Relaxed crystal structures

Ba3Pd6In5 (Pmmn), relaxed in r2SCAN:
{"group": "Pmmn", "origin": 2, "cell": {"a": 14.418, "b": 4.803, "c": 10.513}, "sites": [["Ba", "2a", 0.25, 0.25, 0.2474], ["Ba", "4f", 0.5932, 0.25, 0.2529], ["Pd", "2b", 0.75, 0.25, 0.5097], ["Pd", "4f", 0.0811, 0.25, 0.4954], ["Pd", "2a", 0.25, 0.25, 0.8653], ["Pd", "4f", 0.5766, 0.25, 0.8752], ["In", "2a", 0.25, 0.25, 0.6069], ["In", "4f", 0.5815, 0.25, 0.6193], ["In", "4f", 0.0872, 0.25, 0.0008]]}

LaPd2In2 (P21/m), relaxed in r2SCAN:
{"group": "P2_1/m", "cell": {"a": 10.455, "b": 4.661, "c": 10.566, "beta": 122.85}, "sites": [["La", "2e", 0.2128, 0.75, 0.2845], ["La", "2e", 0.7893, 0.75, 0.2059], ["Pd", "2e", 0.3662, 0.25, 0.5666], ["Pd", "2e", 0.0461, 0.25, 0.3888], ["Pd", "2e", 0.5444, 0.25, 0.1205], ["Pd", "2e", 0.2113, 0.25, 0.0706], ["In", "2e", 0.4729, 0.25, 0.3579], ["In", "2e", 0.8066, 0.25, 0.4282], ["In", "2e", 0.5955, 0.25, 0.889], ["In", "2e", 0.9513, 0.25, 0.0876]]}

LaPd2In2 (P21/m), relaxed in MS2:
{"group": "P2_1/m", "cell": {"a": 4.895, "b": 4.681, "c": 9.905, "beta": 97.17}, "sites": [["La", "2e", 0.2557, 0.25, 0.2614], ["Pd", "2e", 0.1752, 0.25, 0.8748], ["Pd", "2e", 0.6675, 0.25, 0.5034], ["In", "2e", 0.1944, 0.25, 0.6126], ["In", "2e", 0.7098, 0.25, 0.9948]]}

LaPd2In2 (P21/m), relaxed in MS2:
{"group": "P2_1/m", "cell": {"a": 10.078, "b": 4.641, "c": 10.429, "beta": 120.37}, "sites": [["La", "2e", 0.2119, 0.75, 0.276], ["La", "2e", 0.7909, 0.75, 0.2101], ["Pd", "2e", 0.3776, 0.25, 0.6018], ["Pd", "2e", 0.0661, 0.25, 0.3801], ["Pd", "2e", 0.5613, 0.25, 0.1812], ["Pd", "2e", 0.2247, 0.25, 0.076], ["In", "2e", 0.4694, 0.25, 0.3816], ["In", "2e", 0.8358, 0.25, 0.448], ["In", "2e", 0.5952, 0.25, 0.9249], ["In", "2e", 0.9495, 0.25, 0.0826]]}
